Relaxed structures from a DFT study of Co on C's site in SiC (P63mc)

They can include metastable forms and reference structures, such as a clean host or a free molecule. Learned potentials proposed many of the starting structures, and made any amorphous part.

A periodic cell (C47CoSi48, atomic moments summing to 0.5 μB), relaxed in r2SCAN:
96
Lattice="0 0 10.0772 9.2335 5.3309 0 0 10.6619 0" pbc="T T T"
Si 0.016 5.335 -0.001
Si 4.631 8 -0.001
Si 7.706 13.333 0.001
Co 9.102 5.262 1.829
C 1.58 2.711 1.877
C 0.005 5.333 1.887
C 3.071 5.342 1.882
C 6.087 5.328 1.889
C 1.555 7.97 1.878
C 4.628 7.992 1.887
C 7.68 8.017 1.881
C 6.163 10.642 1.882
C 3.139 10.664 1.874
C 4.622 13.324 1.887
C 7.667 13.264 1.89
Si 0.035 1.89 2.534
Si 4.578 4.439 2.519
Si 1.549 4.467 2.512
Si 0.003 7.11 2.524
Si 3.093 7.102 2.515
Si 6.162 7.1 2.525
Si 1.648 9.743 2.531
Si 4.647 9.761 2.512
Si 7.698 9.784 2.516
Si 3.09 12.437 2.513
Si 6.139 12.399 2.519
Si 7.477 14.964 2.673
C 0.011 1.793 4.423
C 4.604 4.439 4.416
C 1.543 4.452 4.406
C 0 7.112 4.42
C 3.086 7.105 4.41
C 6.165 7.096 4.42
C 1.564 9.767 4.424
C 4.632 9.763 4.406
C 7.702 9.775 4.411
C 3.083 12.436 4.409
C 6.151 12.421 4.416
C 7.639 15.064 4.52
Si 1.553 2.677 5.029
Si 0.007 5.332 5.037
Si 3.077 5.334 5.04
Si 1.55 7.994 5.035
Si 4.626 7.993 5.037
Si 7.703 8 5.035
Si 0.002 10.656 5.005
Si 3.099 10.659 5.03
Si 6.163 10.65 5.04
Si 4.619 13.321 5.04
Si 6.128 5.326 5.076
Si 7.684 13.293 5.078
C 1.558 2.684 6.905
C 0.012 5.331 6.924
C 3.086 5.337 6.926
C 6.15 5.335 6.945
C 1.554 7.996 6.918
C 4.628 7.997 6.925
C 7.707 8.003 6.917
C 0.018 10.667 6.901
C 3.109 10.661 6.905
C 6.172 10.659 6.926
C 4.63 13.328 6.926
C 7.703 13.312 6.945
Si 0.016 3.556 7.549
Si 7.701 6.227 7.528
Si 0.016 8.879 7.53
Si 1.582 11.569 7.498
Si 3.095 3.562 7.553
Si 1.55 6.221 7.556
Si 4.62 6.226 7.567
Si 3.093 8.89 7.551
Si 6.168 8.885 7.556
Si 7.709 11.541 7.569
Si 4.638 11.552 7.554
Si 6.165 14.215 7.563
C 0.019 3.56 9.445
C 3.103 3.568 9.446
C 1.553 6.222 9.448
C 7.699 6.234 9.418
C 0.019 8.869 9.42
C 3.093 8.893 9.446
C 6.17 8.887 9.447
C 1.628 11.597 9.363
C 4.646 11.556 9.447
C 4.631 6.225 9.456
C 7.712 11.552 9.459
C 6.172 14.219 9.456
Si 0.092 10.709 9.857
Si 1.565 2.682 10.062
Si 3.092 5.339 10.075
Si 6.17 5.327 10.076
Si 1.557 8 10.07
Si 7.712 8.002 10.069
Si 3.108 10.67 10.065
Si 6.173 10.658 10.075
Si 4.632 13.329 10.076

A periodic cell (C91CoSi92, atomic moments summing to 0.5 μB), relaxed in r2SCAN:
184
Lattice="1.5389 7.9964 10.0772 10.7724 7.9964 0 -9.2335 10.6619 0" pbc="T T T"
Si -3.08 5.33 0.001
Si 0.001 5.328 0.001
Si 6.155 5.333 0
Si -4.618 7.996 0.002
Si -1.538 7.995 0.001
Si 7.704 7.99 -0.001
Si -3.072 10.663 0
Si 0.003 10.663 -0.001
Si 6.16 10.66 0
Si -4.615 13.331 0
Si 1.54 13.331 0
Si -0.002 16.004 0.002
Co 1.39 18.572 1.766
C 1.562 2.69 1.881
C -0.001 5.331 1.888
C 3.08 5.34 1.885
C -4.619 7.994 1.89
C -1.542 7.996 1.887
C 1.532 7.997 1.884
C 4.597 8 1.882
C 7.647 7.995 1.894
C -6.123 10.666 1.884
C -3.069 10.657 1.887
C 0.002 10.659 1.886
C 3.076 10.664 1.884
C 6.156 10.659 1.889
C 9.213 10.68 1.885
C -4.617 13.326 1.888
C -1.549 13.307 1.886
C 1.535 13.328 1.889
C 4.62 13.32 1.886
C 7.688 13.332 1.888
C -0.027 15.95 1.897
C -3.086 15.988 1.89
C 3.083 15.965 1.885
Si -1.548 4.453 2.519
Si 1.545 4.455 2.518
Si -3.081 7.109 2.518
Si -0.005 7.108 2.514
Si 3.068 7.112 2.514
Si 6.116 7.104 2.521
Si -4.601 9.771 2.521
Si -1.536 9.772 2.518
Si 1.539 9.773 2.513
Si 4.613 9.777 2.514
Si 7.693 9.769 2.531
Si 10.781 9.849 2.547
Si -6.154 12.438 2.522
Si -3.083 12.428 2.52
Si -0.001 12.435 2.518
Si 3.075 12.441 2.514
Si 6.155 12.434 2.519
Si -4.623 15.101 2.518
Si -1.562 15.07 2.524
Si 1.534 15.104 2.532
Si 4.622 15.091 2.521
Si 3.147 17.737 2.55
Si -0.205 17.649 2.696
C 1.537 4.443 4.412
C -0.006 7.106 4.406
C 3.072 7.107 4.406
C -4.617 9.771 4.416
C -1.539 9.772 4.411
C 1.538 9.775 4.404
C 4.614 9.775 4.406
C 7.694 9.764 4.426
C -6.16 12.436 4.418
C -3.083 12.431 4.416
C -0.003 12.439 4.411
C 3.075 12.446 4.405
C 6.154 12.437 4.414
C 9.226 12.438 4.412
C -4.621 15.1 4.411
C -1.551 15.088 4.42
C 1.531 15.108 4.426
C 4.615 15.101 4.415
C 7.688 15.103 4.411
C -3.092 17.765 4.413
C 3.092 17.758 4.44
C 1.537 20.453 4.439
C -0.065 17.731 4.532
Si -0.006 5.328 5.029
Si -1.545 7.993 5.027
Si 1.533 7.996 5.021
Si 4.611 7.995 5.024
Si -3.079 10.657 5.038
Si -0.001 10.663 5.027
Si 3.076 10.672 5.018
Si 6.152 10.661 5.037
Si 9.229 10.664 5.049
Si -4.62 13.324 5.038
Si -1.545 13.316 5.042
Si 1.536 13.327 5.038
Si 4.615 13.327 5.036
Si 7.691 13.328 5.037
Si -6.156 15.991 5.029
Si -3.085 15.987 5.041
Si 6.152 15.992 5.039
Si 1.527 18.65 5.017
Si 4.62 18.658 5.05
Si 3.079 21.327 5.049
Si -0.019 15.959 5.087
Si 3.077 15.987 5.05
Si -1.575 18.658 5.085
C 1.542 8 6.909
C -3.077 10.66 6.927
C 0 10.669 6.912
C 3.08 10.68 6.896
C 6.154 10.665 6.926
C -4.616 13.326 6.927
C -1.54 13.323 6.93
C 1.538 13.326 6.928
C 4.616 13.331 6.924
C 7.692 13.328 6.927
C 10.765 13.324 6.914
C -6.149 15.989 6.914
C -3.077 15.991 6.929
C 3.075 15.989 6.935
C 6.154 15.994 6.928
C 9.227 15.989 6.912
C -4.604 18.653 6.902
C 1.537 18.657 6.921
C 4.62 18.66 6.934
C -0.004 21.325 6.934
C 3.08 21.326 6.934
C -0.004 15.976 6.959
C -1.551 18.662 6.956
Si -0.014 8.893 7.516
Si 3.11 8.906 7.489
Si 1.54 11.55 7.55
Si -7.694 16.866 7.517
Si -1.54 11.549 7.558
Si 4.618 11.557 7.552
Si 7.693 11.552 7.561
Si -3.078 14.213 7.559
Si -0.001 14.205 7.573
Si 3.077 14.215 7.561
Si 6.154 14.218 7.557
Si 9.232 14.216 7.552
Si -4.616 16.883 7.551
Si -1.543 16.879 7.572
Si 1.537 16.882 7.562
Si 4.615 16.881 7.558
Si 7.694 16.881 7.556
Si 0.002 19.546 7.56
Si 3.075 19.546 7.557
Si 6.158 19.546 7.561
Si -3.081 19.553 7.566
Si 1.538 22.213 7.56
Si 4.62 22.211 7.559
C 3.161 8.933 9.349
C 1.543 11.548 9.448
C 4.624 11.561 9.447
C -4.616 16.885 9.449
C 10.755 16.899 9.405
C 3.085 24.854 9.407
C -1.537 11.551 9.451
C -3.078 14.217 9.453
C 0 14.21 9.461
C 3.077 14.217 9.454
C 6.158 14.22 9.451
C 9.236 14.217 9.45
C -1.54 16.88 9.461
C 1.539 16.883 9.455
C 4.616 16.883 9.451
C 7.702 16.879 9.453
C 0.005 19.548 9.453
C 3.079 19.549 9.452
C 6.16 19.545 9.453
C -3.069 19.551 9.456
C -1.537 22.216 9.455
C 1.54 22.22 9.456
C 4.621 22.213 9.452
Si 1.615 8.041 9.791
Si 0.004 10.663 10.074
Si 3.088 10.672 10.066
Si 4.619 13.333 10.074
Si 3.076 15.994 10.075
Si 6.156 15.996 10.073
Si -4.605 18.662 10.071
Si 4.618 18.66 10.074
Si 0.001 21.323 10.076
Si 6.158 21.322 10.076
Si 4.621 23.992 10.075

A periodic cell (C91CoSi92, charge +2, atomic moments summing to 1 μB), relaxed in r2SCAN:
184
Lattice="1.5389 7.9964 10.0772 10.7724 7.9964 0 -9.2335 10.6619 0" pbc="T T T"
Si 1.539 7.997 0
Si 0.003 10.661 -0.001
Si 3.08 10.661 0
Co -8.18 11.289 1.407
C 1.558 2.664 1.881
C 0.003 5.329 1.886
C 3.085 5.327 1.885
C -4.62 8.003 1.885
C -1.538 7.998 1.885
C 1.545 7.996 1.888
C 4.631 7.997 1.885
C 7.729 8.018 1.868
C -6.157 10.688 1.879
C -3.083 10.672 1.886
C -0.002 10.662 1.886
C 3.079 10.659 1.887
C 6.155 10.661 1.885
C 9.212 10.687 1.888
C -4.6 13.339 1.885
C -1.525 13.338 1.885
C 1.543 13.324 1.887
C 4.62 13.317 1.885
C 7.687 13.337 1.882
C -3.062 16.004 1.881
C 0.036 16.012 1.869
C 3.087 15.961 1.888
Si -1.552 4.475 2.521
Si 1.543 4.462 2.525
Si -3.077 7.114 2.515
Si 0.003 7.114 2.513
Si 3.085 7.11 2.517
Si 6.164 7.11 2.518
Si -4.606 9.769 2.527
Si -1.539 9.773 2.516
Si 1.539 9.774 2.516
Si 4.617 9.775 2.518
Si 7.686 9.79 2.525
Si -3.064 12.448 2.521
Si 0.006 12.437 2.518
Si 3.081 12.432 2.52
Si 6.157 12.437 2.517
Si -4.601 15.115 2.518
Si -1.534 15.111 2.519
Si 1.55 15.085 2.528
Si 4.636 15.079 2.524
Si -0.04 17.747 2.53
Si -6.107 12.47 2.557
Si 3.18 17.643 2.636
Si 10.718 9.947 2.655
C 1.544 4.447 4.409
C -0.001 7.109 4.405
C 3.084 7.11 4.409
C -4.615 9.778 4.412
C -1.54 9.775 4.407
C 1.538 9.773 4.409
C 4.617 9.774 4.412
C 7.695 9.779 4.414
C -6.154 12.444 4.428
C -3.072 12.444 4.412
C 0.003 12.441 4.409
C 3.08 12.436 4.415
C 6.156 12.437 4.41
C 9.227 12.446 4.41
C -4.607 15.107 4.408
C -1.526 15.114 4.408
C 1.547 15.102 4.417
C 4.62 15.1 4.415
C 7.691 15.107 4.406
C -3.066 17.775 4.408
C 0.025 17.785 4.394
C 3.091 17.752 4.467
C 1.527 20.464 4.478
Si -0.005 5.334 5.025
Si -1.544 7.997 5.022
Si 1.539 7.996 5.019
Si 4.622 7.999 5.029
Si -3.072 10.668 5.037
Si -0.001 10.665 5.024
Si 3.077 10.659 5.031
Si 6.151 10.665 5.036
Si -4.604 13.334 5.045
Si -1.532 13.331 5.035
Si 1.541 13.321 5.038
Si 4.619 13.322 5.038
Si 7.687 13.334 5.034
Si -6.144 15.996 5.026
Si -3.069 15.996 5.033
Si 0.014 15.988 5.037
Si 6.157 15.993 5.039
Si -1.537 18.671 5.035
Si 9.208 10.685 5.07
Si 3.085 15.967 5.07
Si 1.55 18.667 5.054
Si 4.636 18.664 5.061
Si 3.092 21.343 5.063
C 1.533 7.992 6.914
C -3.077 10.663 6.923
C -0.001 10.67 6.912
C 3.077 10.661 6.928
C 6.156 10.663 6.923
C -4.613 13.328 6.928
C -1.535 13.331 6.922
C 1.542 13.328 6.925
C 4.617 13.326 6.925
C 7.69 13.328 6.921
C 10.762 13.321 6.907
C -6.146 15.988 6.911
C -3.072 15.993 6.919
C 0.006 15.999 6.92
C 3.08 15.986 6.943
C 6.154 15.994 6.923
C 9.223 15.99 6.908
C -4.614 18.657 6.924
C -1.531 18.657 6.919
C 1.541 18.661 6.929
C 4.62 18.66 6.937
C -0.008 21.33 6.941
C 3.082 21.328 6.938
Si -0.024 8.894 7.502
Si 3.078 8.883 7.521
Si 1.535 11.555 7.547
Si 4.622 11.552 7.549
Si 9.227 14.215 7.542
Si -7.698 16.854 7.5
Si -4.61 16.876 7.544
Si -3.07 19.551 7.545
Si -1.541 11.554 7.551
Si 7.689 11.556 7.563
Si -3.073 14.217 7.555
Si 0.002 14.217 7.554
Si 3.081 14.21 7.565
Si 6.154 14.218 7.556
Si -1.536 16.881 7.555
Si 1.542 16.882 7.565
Si 4.62 16.88 7.565
Si 7.69 16.883 7.55
Si 0.001 19.55 7.562
Si 3.081 19.549 7.566
Si 6.161 19.548 7.562
Si 1.537 22.212 7.558
Si 4.624 22.212 7.56
C 3.081 8.887 9.443
C -1.534 11.55 9.449
C 1.534 11.556 9.445
C 4.628 11.556 9.445
C -3.076 14.215 9.448
C 0 14.219 9.448
C 9.233 14.216 9.441
C -4.615 16.875 9.443
C -1.539 16.883 9.449
C 7.69 16.882 9.447
C 10.731 16.892 9.403
C -3.067 19.553 9.443
C 3.066 24.821 9.395
C 3.079 14.213 9.457
C 6.157 14.219 9.45
C 1.539 16.881 9.454
C 4.616 16.881 9.456
C 0.001 19.546 9.453
C 3.08 19.547 9.455
C 6.159 19.546 9.453
C -1.538 22.214 9.455
C 1.538 22.206 9.451
C 4.622 22.215 9.454
Si 1.461 7.936 9.789
Si 3.082 10.716 10.041
Si -4.569 18.635 10.042
Si 0.002 10.668 10.068
Si -1.538 13.33 10.071
Si 1.536 13.337 10.073
Si 4.622 13.335 10.074
Si 7.693 13.329 10.069
Si -3.071 15.987 10.072
Si 0.001 15.994 10.075
Si 6.154 15.995 10.073
Si 9.217 15.99 10.052
Si -1.531 18.656 10.074
Si 7.697 18.66 10.073
Si -3.07 21.327 10.074
Si 0 21.321 10.074
Si 3.082 21.322 10.076
Si 6.16 21.32 10.075
Si 1.527 23.974 10.053
Si 4.624 23.985 10.069

A periodic cell (C47CoSi48, charge +2, atomic moments summing to 1 μB), relaxed in r2SCAN:
96
Lattice="0 0 10.0772 9.2335 5.3309 0 0 10.6619 0" pbc="T T T"
Si 0.007 0.014 0.022
C 1.598 2.753 1.844
C 3.146 10.682 1.849
C 7.656 13.255 1.845
C 4.615 2.675 1.865
C 6.09 5.345 1.851
C 0.004 5.351 1.866
C 3.078 5.362 1.859
C 1.558 7.976 1.854
C 4.628 8.005 1.866
C 7.68 8.041 1.857
C 6.158 10.655 1.86
Si 3.087 1.795 2.502
Si 0.049 2.067 2.48
Si 4.571 4.444 2.507
Si 1.555 4.51 2.506
Si 3.106 7.108 2.507
Si 6.154 7.12 2.504
Si 1.754 9.691 2.47
Si 4.656 9.769 2.505
Si 7.694 9.818 2.508
Si 6.118 12.406 2.506
Si 9.232 12.447 2.502
Si 7.416 14.931 2.487
Co 9.175 5.349 2.98
C 0.011 1.778 4.384
C 3.085 1.796 4.389
C 1.542 4.459 4.396
C 4.616 4.457 4.397
C 7.696 4.451 4.38
C -0.001 7.116 4.389
C 3.076 7.127 4.396
C 6.153 7.122 4.391
C 1.515 9.808 4.378
C 4.614 9.787 4.395
C 7.697 9.782 4.396
C 6.155 12.445 4.396
Si 1.57 2.684 5.028
Si 4.624 2.681 5.025
Si 0.002 5.338 5.026
Si 3.078 5.35 5.029
Si 6.139 5.364 5.029
Si 1.525 7.995 5.021
Si 4.612 8.014 5.026
Si 7.673 8.01 5.027
Si 3.087 10.699 5.022
Si 6.155 10.669 5.03
Si 7.703 13.31 5.029
Si 9.228 5.348 5.162
C 1.541 2.675 6.916
C 4.62 2.679 6.903
C 0.004 5.344 6.904
C 3.08 5.347 6.905
C 6.165 5.345 6.917
C 1.535 8.02 6.912
C 4.618 8.011 6.904
C 7.702 8.002 6.917
C 3.072 10.677 6.912
C 6.157 10.673 6.906
C 7.701 13.345 6.917
C -0.001 0.012 6.976
Si 0.005 3.572 7.539
Si 3.089 3.573 7.533
Si 6.155 3.564 7.537
Si 1.542 6.231 7.532
Si 4.615 6.237 7.534
Si 3.084 8.898 7.537
Si 6.154 8.899 7.535
Si 4.624 11.566 7.533
Si 7.698 11.555 7.532
Si 1.549 0.908 7.57
Si 7.69 6.237 7.574
Si 0.002 8.89 7.576
C 0.005 3.569 9.433
C 3.092 3.574 9.423
C 6.159 3.564 9.429
C 1.541 6.23 9.424
C 4.617 6.237 9.424
C 3.084 8.899 9.431
C 6.156 8.896 9.426
C 4.628 11.567 9.424
C 7.699 11.553 9.422
C 1.553 0.91 9.486
C 7.691 6.234 9.49
C 0.001 8.889 9.489
Si 1.556 2.71 10.042
Si 4.619 2.678 10.05
Si 3.08 5.349 10.044
Si 6.132 5.336 10.044
Si 1.558 7.993 10.046
Si 7.693 8.03 10.047
Si 3.11 10.672 10.044
Si 6.159 10.67 10.045
Si 7.677 13.314 10.042
Si 0.004 5.347 10.05
Si 4.622 8.007 10.051

A periodic cell (C47CoSi48, charge +3, net moment 2 μB), relaxed in HSE06:
96
Lattice="0 0 10.0772 9.2335 5.3309 0 0 10.6619 0" pbc="T T T"
Si 1.544 2.657 0.005
Si 0.007 5.325 0.013
Si 3.071 5.307 0.008
Si 4.612 7.978 0.006
Si 6.156 10.647 0.008
Si 4.609 13.294 0.012
Si 7.688 13.296 0.004
Co 8.036 6.005 1.356
C 1.562 2.665 1.901
C 0.002 5.306 1.904
C 3.083 5.327 1.898
C 6.145 5.329 1.897
C 1.509 7.986 1.887
C 4.594 7.988 1.898
C 7.67 7.974 1.899
C 6.148 10.621 1.898
C 3.055 10.658 1.889
C 4.621 13.305 1.904
C 7.689 13.276 1.9
Si 1.552 4.452 2.545
Si 3.077 7.086 2.544
Si 4.619 9.751 2.543
Si 6.136 12.392 2.546
Si 9.225 12.401 2.548
Si 4.596 4.408 2.556
Si 6.085 7.125 2.592
Si 1.671 9.676 2.585
Si 7.695 9.777 2.556
Si 3.086 12.432 2.55
Si 0.065 1.944 2.663
Si 7.569 14.935 2.658
C 1.54 4.426 4.43
C 4.614 4.421 4.434
C 3.075 7.089 4.426
C 1.53 9.758 4.417
C 4.613 9.753 4.425
C 7.693 9.752 4.435
C 3.079 12.422 4.432
C 6.152 12.413 4.43
C 9.23 12.414 4.43
C 0.01 1.772 4.477
C 6.151 7.088 4.452
C 7.685 15.066 4.473
Si 1.567 2.666 5.078
Si 0.002 5.308 5.061
Si 3.076 5.314 5.06
Si 6.135 5.313 5.075
Si 1.535 7.957 5.052
Si 4.604 7.983 5.064
Si 7.681 7.991 5.076
Si 6.152 10.64 5.06
Si 3.093 10.654 5.052
Si 4.621 13.305 5.062
Si 7.69 13.271 5.077
Si 9.232 15.973 5.054
C 1.549 2.655 6.948
C 0.004 5.31 6.943
C 3.082 5.309 6.942
C 1.549 7.971 6.928
C 4.615 7.976 6.941
C 0.011 10.635 6.942
C 3.087 10.636 6.928
C 6.159 10.637 6.942
C 4.618 13.303 6.943
C 7.692 13.292 6.947
C 6.155 5.305 6.956
C 7.698 7.977 6.958
Si 7.693 6.199 7.529
Si 0.007 8.83 7.524
Si 1.573 11.543 7.525
Si 0.012 3.543 7.565
Si 3.09 3.538 7.576
Si 1.545 6.193 7.567
Si 4.609 6.204 7.564
Si 3.082 8.863 7.562
Si 6.147 8.868 7.564
Si 4.626 11.528 7.567
Si 7.697 11.518 7.575
Si 6.154 14.18 7.564
C 0.014 8.816 9.431
C 1.589 11.544 9.434
C 0.015 3.547 9.462
C 3.083 3.533 9.472
C 1.546 6.197 9.464
C 4.604 6.207 9.459
C 7.694 6.199 9.461
C 3.08 8.864 9.461
C 6.144 8.872 9.458
C 4.624 11.526 9.466
C 7.698 11.527 9.472
C 6.153 14.176 9.461
Si 0.097 10.585 9.78
Si 6.076 5.264 10.04
Si 7.694 8.067 10.039
Si 1.558 7.96 10.069
Si 3.102 10.632 10.07

A periodic cell (C47CoSi48, charge +2, net moment 1 μB), relaxed in HSE06:
96
Lattice="0 0 10.0772 9.2335 5.3309 0 0 10.6619 0" pbc="T T T"
Si 3.066 5.33 0.001
Si 4.608 7.985 0.003
Si 6.148 10.653 0.001
Si 9.218 10.661 0.003
Co 1.095 11.287 1.398
C 1.545 2.658 1.89
C 4.624 2.669 1.888
C 3.074 5.318 1.891
C 6.173 5.345 1.875
C 1.533 7.962 1.895
C 4.601 7.994 1.894
C 7.661 8.009 1.893
C 9.224 10.65 1.894
C 3.075 10.669 1.891
C 6.141 10.665 1.89
C 7.714 13.336 1.876
Si 1.531 4.445 2.536
Si 4.611 4.434 2.529
Si 3.082 7.082 2.534
Si 6.135 7.119 2.534
Si 4.616 9.765 2.536
Si 7.675 9.79 2.533
Si 6.146 12.438 2.529
Si 9.232 12.416 2.535
Si 3.112 1.797 2.563
Si 7.603 4.39 2.551
Si 9.167 7.255 2.648
Si 1.639 9.639 2.657
C 3.066 1.77 4.434
C 1.531 4.436 4.421
C 4.608 4.436 4.413
C 7.696 4.444 4.397
C 3.07 7.098 4.421
C 6.143 7.107 4.419
C 4.608 9.769 4.421
C 7.682 9.772 4.421
C 6.146 12.435 4.413
C 9.226 12.428 4.421
C 9.209 7.12 4.477
C 1.539 9.745 4.483
Si 4.613 2.663 5.048
Si 3.07 5.325 5.047
Si 6.133 5.336 5.034
Si 4.604 7.992 5.049
Si 6.147 10.658 5.047
Si 9.223 10.653 5.049
Si 7.688 13.306 5.035
Si 1.538 2.673 5.065
Si 9.227 5.327 5.05
Si 1.534 7.958 5.071
Si 7.66 8.011 5.068
Si 3.085 10.657 5.067
C 1.524 2.658 6.947
C 4.605 2.659 6.929
C 3.064 5.32 6.931
C 6.135 5.319 6.912
C 9.211 5.319 6.933
C 1.532 7.975 6.941
C 4.603 7.99 6.933
C 7.672 8.001 6.939
C 3.064 10.654 6.948
C 6.14 10.657 6.931
C 9.22 10.653 6.933
C 7.674 13.317 6.913
Si 1.526 0.881 7.542
Si 7.654 6.224 7.518
Si 9.217 14.18 7.52
Si 3.072 3.549 7.558
Si 6.141 3.546 7.55
Si 1.527 6.201 7.568
Si 4.598 6.213 7.555
Si 3.068 8.87 7.563
Si 6.134 8.884 7.567
Si 9.215 8.884 7.562
Si 4.611 11.548 7.559
Si 7.68 11.539 7.555
C 6.142 3.547 9.449
C 7.63 6.228 9.414
C 9.208 14.162 9.417
C 1.527 0.882 9.453
C 3.077 3.554 9.452
C 1.527 6.21 9.462
C 4.599 6.213 9.453
C 3.067 8.871 9.458
C 6.14 8.88 9.461
C 9.216 8.883 9.458
C 7.681 11.54 9.454
C 4.616 11.551 9.453
Si 9.131 5.278 9.804
Si 1.532 2.713 10.049
Si 3.116 10.632 10.048
Si 4.607 2.661 10.075
Si 6.122 5.319 10.058
Si 1.531 7.984 10.076
Si 7.678 7.998 10.075
Si 7.667 13.307 10.058

A periodic cell (C47CoSi48, net moment 1 μB), relaxed in HSE06:
96
Lattice="0 0 10.0772 9.2335 5.3309 0 0 10.6619 0" pbc="T T T"
Si 4.604 2.66 0.003
Si 3.063 5.337 0.012
Si 6.135 5.322 0.004
Si 1.516 8.002 0.016
Si 4.606 7.985 0.013
Si 7.686 7.978 0.015
Si 6.151 10.649 0.012
Si 9.217 10.662 0.013
Si 7.675 13.318 0.005
Co 1.292 0.747 1.371
C 1.568 2.726 1.891
C 4.618 2.668 1.89
C 3.057 5.332 1.898
C 6.12 5.332 1.891
C 1.516 7.971 1.905
C 4.596 7.988 1.901
C 7.659 7.993 1.903
C 6.142 10.645 1.898
C 3.142 10.661 1.891
C 9.214 10.652 1.901
C 7.676 13.298 1.891
Si 4.593 4.441 2.526
Si 1.524 4.452 2.528
Si 3.063 7.096 2.534
Si 6.129 7.099 2.531
Si 4.614 9.76 2.528
Si 7.675 9.769 2.533
Si 6.141 12.422 2.526
Si 9.21 12.424 2.532
Si 3.105 1.796 2.56
Si 7.608 4.393 2.551
Si 9.207 7.175 2.558
Si 1.58 9.72 2.559
C 3.059 1.769 4.434
C 1.519 4.44 4.421
C 4.592 4.434 4.418
C 7.662 4.426 4.436
C 3.058 7.1 4.427
C 6.134 7.094 4.425
C 9.199 7.105 4.433
C 1.518 9.748 4.433
C 4.603 9.76 4.421
C 7.676 9.764 4.427
C 6.134 12.425 4.418
C 9.209 12.43 4.426
Si 1.517 2.663 5.042
Si 4.604 2.66 5.047
Si 3.058 5.323 5.048
Si 9.21 5.32 5.033
Si 4.598 7.986 5.048
Si 3.063 10.647 5.043
Si 6.137 10.651 5.048
Si 9.214 10.654 5.049
Si 6.128 5.318 5.05
Si 1.517 7.978 5.056
Si 7.666 7.99 5.056
Si 7.668 13.313 5.051
C 1.521 2.663 6.927
C 4.601 2.658 6.931
C 3.059 5.327 6.935
C 6.132 5.323 6.934
C 9.216 5.323 6.924
C 1.519 7.984 6.941
C 4.599 7.989 6.936
C 7.672 7.989 6.94
C 3.065 10.651 6.927
C 6.141 10.651 6.935
C 9.217 10.653 6.936
C 7.674 13.314 6.934
Si 1.53 0.885 7.545
Si 6.14 3.547 7.563
Si 3.066 3.551 7.559
Si 1.521 6.21 7.575
Si 4.598 6.214 7.569
Si 7.672 6.209 7.555
Si 3.06 8.874 7.563
Si 6.137 8.877 7.574
Si 9.213 8.877 7.563
Si 4.607 11.544 7.559
Si 7.679 11.54 7.569
Si 9.211 14.205 7.556
C 1.579 0.914 9.399
C 6.142 3.548 9.458
C 3.08 3.567 9.45
C 1.523 6.22 9.468
C 4.602 6.216 9.461
C 7.668 6.207 9.451
C 3.066 8.867 9.458
C 6.146 8.874 9.467
C 9.211 8.887 9.458
C 4.627 11.549 9.45
C 7.682 11.543 9.461
C 9.207 14.203 9.452
Si 1.531 2.711 10.048
Si 9.217 5.325 10.005
Si 3.111 10.636 10.049

A periodic cell (C47CoSi48, charge -3), relaxed in HSE06:
96
Lattice="0 0 10.0772 9.2335 5.3309 0 0 10.6619 0" pbc="T T T"
Si 4.624 2.672 0.006
Si 0 5.326 0.01
Si 6.161 5.328 0.045
Si 3.079 5.353 0.018
Si 1.522 8.024 0.021
Si 4.61 7.995 0.014
Si 7.701 7.97 0.014
Si 6.167 10.653 0.011
Si 7.685 13.308 0.02
Si 8.9 5.148 0.308
Co 1.306 11.354 1.323
C 3.186 10.738 1.83
C 1.597 2.739 1.88
C 4.628 2.697 1.895
C 3.077 5.349 1.905
C 6.153 5.335 1.929
C 1.504 7.953 1.893
C 4.602 7.989 1.898
C 7.671 8.001 1.905
C 6.125 10.623 1.9
C 9.225 10.631 1.898
C 7.637 13.181 1.881
Si 7.846 14.988 2.382
Si 0.02 1.839 2.53
Si 1.546 4.452 2.516
Si 4.629 4.464 2.53
Si 3.053 7.124 2.519
Si 6.141 7.089 2.528
Si 4.552 9.77 2.504
Si 7.675 9.763 2.523
Si 3.115 12.448 2.528
Si 6.121 12.395 2.517
Si 9.202 12.417 2.517
Si 1.057 9.689 2.593
C 3.057 1.769 4.421
C 1.522 4.444 4.419
C 4.588 4.437 4.426
C 7.644 4.433 4.419
C 3.058 7.108 4.422
C 6.135 7.103 4.428
C 9.204 7.111 4.435
C 4.595 9.761 4.413
C 7.677 9.769 4.42
C 6.123 12.423 4.418
C 9.207 12.431 4.419
C 1.497 9.754 4.458
Si 1.517 2.659 5.041
Si 4.595 2.66 5.041
Si 3.06 5.332 5.042
Si 6.141 5.313 5.041
Si 4.6 7.994 5.042
Si 7.675 7.994 5.048
Si 3.041 10.64 5.023
Si 6.13 10.65 5.035
Si 9.216 10.661 5.039
Si 7.663 13.34 5.027
Si 9.185 5.31 5.051
Si 1.513 7.995 5.051
C 1.525 2.66 6.928
C 4.604 2.666 6.926
C 3.064 5.333 6.932
C 6.135 5.331 6.937
C 9.208 5.328 6.943
C 1.524 7.986 6.937
C 4.604 7.991 6.935
C 7.678 7.994 6.933
C 3.064 10.656 6.92
C 6.144 10.651 6.921
C 9.223 10.656 6.929
C 7.677 13.316 6.927
Si 3.067 3.552 7.566
Si 6.148 3.554 7.569
Si 1.526 6.218 7.576
Si 4.609 6.216 7.58
Si 7.681 6.212 7.584
Si 3.063 8.886 7.565
Si 6.145 8.879 7.573
Si 9.222 8.876 7.561
Si 1.523 11.538 7.606
Si 4.609 11.549 7.555
Si 7.682 11.542 7.566
Si 9.216 14.214 7.579
C 7.642 6.232 9.441
C 7.699 11.522 9.449
C 1.703 11.634 9.404
C 4.685 11.568 9.428
C 9.211 14.163 9.442
C 3.103 3.598 9.453
C 6.156 3.556 9.461
C 1.536 6.224 9.465
C 4.609 6.225 9.47
C 3.082 8.888 9.456
C 6.155 8.878 9.464
C 9.23 8.882 9.453
Si 1.562 2.69 10.039
Si 3.146 10.682 10.049
